Relaxed structures from a DFT study of an adlayer of cod on Rh(211)

They can include metastable forms and reference structures, such as a clean host or a free molecule. Learned potentials proposed many of the starting structures, and made any amorphous part.

A slab (C32H48Rh72), relaxed in rev-vdW-DF2 with the first 36 atoms held:
152
Lattice="10.4379 0 0 -2.0876 10.227 0 0 0 27.5" pbc="T T F"
Rh 9.394 0.852 6
Rh 7.307 2.557 6
Rh 5.219 4.261 6
Rh 3.131 5.966 6
Rh 1.044 7.67 6
Rh -1.044 9.375 6
Rh 3.479 0 6.778
Rh 1.392 1.704 6.778
Rh -0.696 3.409 6.778
Rh 7.654 5.114 6.778
Rh 5.567 6.818 6.778
Rh 3.479 8.523 6.778
Rh 5.915 0.852 7.556
Rh 3.827 2.557 7.556
Rh 1.74 4.261 7.556
Rh -0.348 5.966 7.556
Rh 8.002 7.67 7.556
Rh 5.915 9.375 7.556
Rh 0 0 8.334
Rh 8.35 1.704 8.334
Rh 6.263 3.409 8.334
Rh 4.175 5.114 8.334
Rh 2.088 6.818 8.334
Rh 0 8.523 8.334
Rh 2.436 0.852 9.112
Rh 0.348 2.557 9.112
Rh 8.698 4.261 9.112
Rh 6.611 5.966 9.112
Rh 4.523 7.67 9.112
Rh 2.436 9.375 9.112
Rh 6.959 0 9.89
Rh 4.871 1.704 9.89
Rh 2.783 3.409 9.89
Rh 0.696 5.114 9.89
Rh -1.392 6.818 9.89
Rh 6.959 8.523 9.89
Rh 7.303 2.543 10.642
Rh 1.039 7.661 10.63
Rh -1.062 9.362 10.645
Rh 9.383 0.844 10.653
Rh 5.211 4.243 10.651
Rh 3.122 5.948 10.652
Rh 1.375 1.696 11.403
Rh 9.729 3.411 11.441
Rh 7.66 5.093 11.422
Rh 5.564 6.789 11.391
Rh 3.472 8.505 11.383
Rh 1.372 10.209 11.387
Rh 5.931 0.85 12.199
Rh 3.821 2.566 12.192
Rh 1.758 4.263 12.246
Rh -0.334 5.957 12.213
Rh 7.993 7.692 12.224
Rh 5.929 9.368 12.206
Rh 8.368 1.692 12.975
Rh 6.248 3.404 12.975
Rh 4.167 5.097 13.037
Rh 2.097 6.795 12.997
Rh -0.011 8.518 12.975
Rh 8.351 10.218 13.015
Rh 2.427 0.827 13.673
Rh 0.364 2.58 13.701
Rh 6.596 5.957 13.656
Rh 4.484 7.633 13.657
Rh 2.403 9.329 13.666
Rh 8.692 4.234 13.938
Rh 4.821 1.571 14.448
Rh 4.799 10.135 14.409
Rh -1.382 6.862 14.452
Rh 2.915 3.321 14.581
Rh 0.662 5.214 14.609
Rh 6.786 8.399 14.646
H 6.722 3.089 15.131
H 1.538 7.585 15.284
C 7.731 3.238 15.559
H 9.726 0.639 15.767
H 1.239 1.912 15.815
C 0.294 2.487 15.767
H 7.599 1.173 15.941
H 7.179 5.258 15.861
C 7.98 4.536 16.039
C 0.925 6.952 15.963
H -1.326 9.53 15.966
H 0.437 9.598 16.045
H 4.327 6.614 16.132
C -0.392 7.592 16.125
C 9.665 1.599 16.308
C 8.203 2.039 16.311
C 0.465 3.848 16.279
H 1.54 4.041 16.433
C 6.337 7.357 16.45
C 4.878 1.905 16.507
C -0.448 9.079 16.46
C 3.538 2.479 16.64
H 5.464 5.332 16.565
H 4.884 8.859 16.623
H 5.966 0.071 16.7
H 5.661 2.66 16.671
C 5.972 8.712 16.687
H 2.796 1.684 16.806
C 5.211 6.387 16.758
H -1.019 7.062 16.86
H 7.298 7.062 16.881
H 2.629 7.35 17.145
H 3.636 4.554 17.214
H 2.204 5.663 17.16
C 1.77 6.663 17.215
C 5.186 0.62 17.252
H 2.22 10.188 17.259
H 9.963 1.384 17.35
H 7.874 2.191 17.357
C 8.682 4.736 17.354
C -0.336 4.176 17.524
H 8.663 5.796 17.635
H 7.692 9.555 17.579
C 3.418 3.59 17.689
C 6.633 9.476 17.801
H 8.323 0.265 17.856
C -0.585 9.323 17.991
H 1.032 0.084 18.134
H -0.39 3.249 18.125
H 2.38 3.635 18.056
H 8.023 4.255 18.107
H 0.235 4.87 18.142
C 4.872 6.612 18.26
H 4.477 7.634 18.364
H -1.299 8.577 18.381
H 5.397 3.481 18.576
H 4.061 5.947 18.574
H 0.056 6.691 18.594
C 1.143 6.869 18.62
C 5.729 0.79 18.701
H 6.56 1.518 18.675
C 0.64 9.304 18.846
C 4.349 3.485 18.923
H 4.088 10.054 18.976
C 6.086 6.448 19.125
C 1.386 8.241 19.157
H 3.007 0.043 19.257
H 1.568 6.121 19.311
C 6.502 8.915 19.252
H 6.391 5.428 19.379
H 4.219 4.407 19.507
C 6.851 7.475 19.516
H 5.473 9.081 19.607
C 4.764 1.176 19.784
H 2.261 8.378 19.804
C 4.124 2.347 19.861
H 7.137 9.564 19.879
H 7.756 7.271 20.099
H 4.581 0.431 20.564
H 3.418 2.513 20.682
